Relaxed structures: Pm-3m YZn(110) on P42/mnm CrO2(110)

3 cells of YZn(110) on 3 of CrO2(110), with [1-11] along [1-10]; the film is strained by +1.3% and +0.4% in the plane and −0.5% along its normal. The learned potential PET-MAD placed the film on the substrate, for up to three pairs of terminations. DFT then relaxed up to 6 Å on each side of the interface, with the rest of the substrate held and the rest of the film rigid, and the same atoms of each slab alone.

The interface (24 Cr, 48 O, 15 Y and 15 Zn atoms), relaxed in r2SCAN+rVV10:
102
Lattice="0 6.2314 0 -8.7424 0 0 0 0 38.4" pbc="T T F"
O -5.828 0 7.616
O -2.914 0 7.616
O 0 0 7.616
Cr -7.285 0 8.846
Cr -4.371 0 8.846
Cr -1.457 0 8.846
O -7.285 1.886 8.846
O -4.371 1.886 8.846
O -1.457 1.886 8.846
Cr -5.828 3.116 8.846
Cr -2.914 3.116 8.846
Cr 0 3.116 8.846
O -7.285 4.346 8.846
O -4.371 4.346 8.846
O -1.457 4.346 8.846
O -5.828 0 10.076
O -2.914 0 10.076
O 0 0 10.076
O -5.828 3.116 10.732
O -2.914 3.116 10.732
O 0 3.116 10.732
Cr -5.828 0 11.962
Cr -2.914 0 11.962
Cr 0 0 11.962
O -7.285 1.23 11.962
O -4.371 1.23 11.962
O -1.457 1.23 11.962
Cr -7.285 3.116 11.962
Cr -4.371 3.116 11.962
Cr -1.457 3.116 11.962
O -7.285 5.002 11.962
O -4.371 5.002 11.962
O -1.457 5.002 11.962
O -5.828 3.116 13.192
O -2.914 3.116 13.192
O 0 3.116 13.192
O -5.828 0 13.848
O -2.914 0 13.848
O 0 0 13.848
Cr -5.827 3.116 15.047
Cr -2.915 3.115 15.047
Cr 0 3.116 15.048
Cr -7.288 0 15.057
Cr -4.371 0 15.053
Cr -1.454 0 15.057
O -7.284 1.887 15.09
O -4.372 1.888 15.09
O -1.457 1.887 15.088
O -7.285 4.344 15.09
O -4.37 4.344 15.092
O -1.458 4.345 15.092
O -2.911 0.003 16.323
O -5.831 6.227 16.323
O 0 6.23 16.32
O -5.828 3.121 17.01
O -2.914 3.11 17.01
O 0.001 3.115 16.993
Cr -2.951 0.008 18.12
Cr -4.371 3.115 18.143
Cr -5.791 6.222 18.12
Cr 0 6.228 18.139
Cr -7.297 3.1 18.159
Cr -1.445 3.127 18.157
O -7.259 1.215 18.503
O -4.376 1.23 18.51
O -1.454 1.214 18.524
O -7.287 5.012 18.525
O -4.367 5.001 18.513
O -1.485 5.011 18.502
O 0 3.113 19.725
O -2.767 3.059 19.753
O -5.975 3.165 19.754
Zn -6.776 1.353 20.506
Zn -1.971 4.869 20.504
Y -1.248 1.617 20.713
Y -7.491 4.604 20.714
Zn -4.372 6.216 20.969
Y -4.371 3.096 21.119
Y -5.915 0.888 23.349
Y -2.82 5.313 23.348
Zn -8.741 6.22 23.353
Zn -2.872 2.102 23.513
Zn -5.858 4.106 23.513
Y -8.736 3.102 23.641
Y -1.454 1.024 25.945
Zn -7.283 2.063 25.945
Y -4.369 3.101 25.945
Zn -1.454 4.14 25.945
Y -7.283 5.179 25.945
Zn -4.369 6.217 25.945
Y -5.824 1.022 28.423
Y -8.738 3.099 28.423
Y -2.91 5.176 28.423
Zn -2.908 2.064 28.468
Zn -5.823 4.141 28.468
Zn -8.737 6.219 28.468
Y -1.455 1.025 30.894
Zn -7.284 2.062 30.858
Y -4.369 3.102 30.894
Zn -1.455 4.139 30.858
Y -7.283 5.179 30.894
Zn -4.37 6.216 30.858

The strained slab of Pm-3m YZn(110) alone (15 Y and 15 Zn atoms), relaxed in r2SCAN+rVV10:
30
Lattice="0 6.2314 0 -8.7424 0 0 0 0 23.04" pbc="T T F"
Y -1.438 1.007 6.572
Zn -7.267 2.039 6.617
Y -4.354 3.071 6.564
Zn -1.443 4.121 6.617
Y -7.262 5.151 6.57
Zn -4.346 6.184 6.609
Y -5.81 0.992 9.05
Zn -2.896 2.045 8.999
Zn -5.803 4.11 8.997
Zn -8.721 6.194 8.992
Y -8.723 3.075 9.055
Y -2.894 5.155 9.053
Y -1.44 0.997 11.527
Zn -7.269 2.035 11.527
Y -4.354 3.074 11.527
Zn -1.44 4.112 11.527
Y -7.269 5.151 11.527
Zn -4.354 6.189 11.527
Y -5.81 0.994 14.005
Zn -2.894 2.037 14.05
Y -8.724 3.071 14.005
Zn -5.808 4.114 14.05
Y -2.896 5.148 14.005
Zn -8.723 6.191 14.05
Zn -7.269 2.034 16.44
Zn -1.441 4.111 16.44
Zn -4.355 6.188 16.44
Y -1.441 0.998 16.476
Y -4.355 3.075 16.476
Y -7.269 5.152 16.476
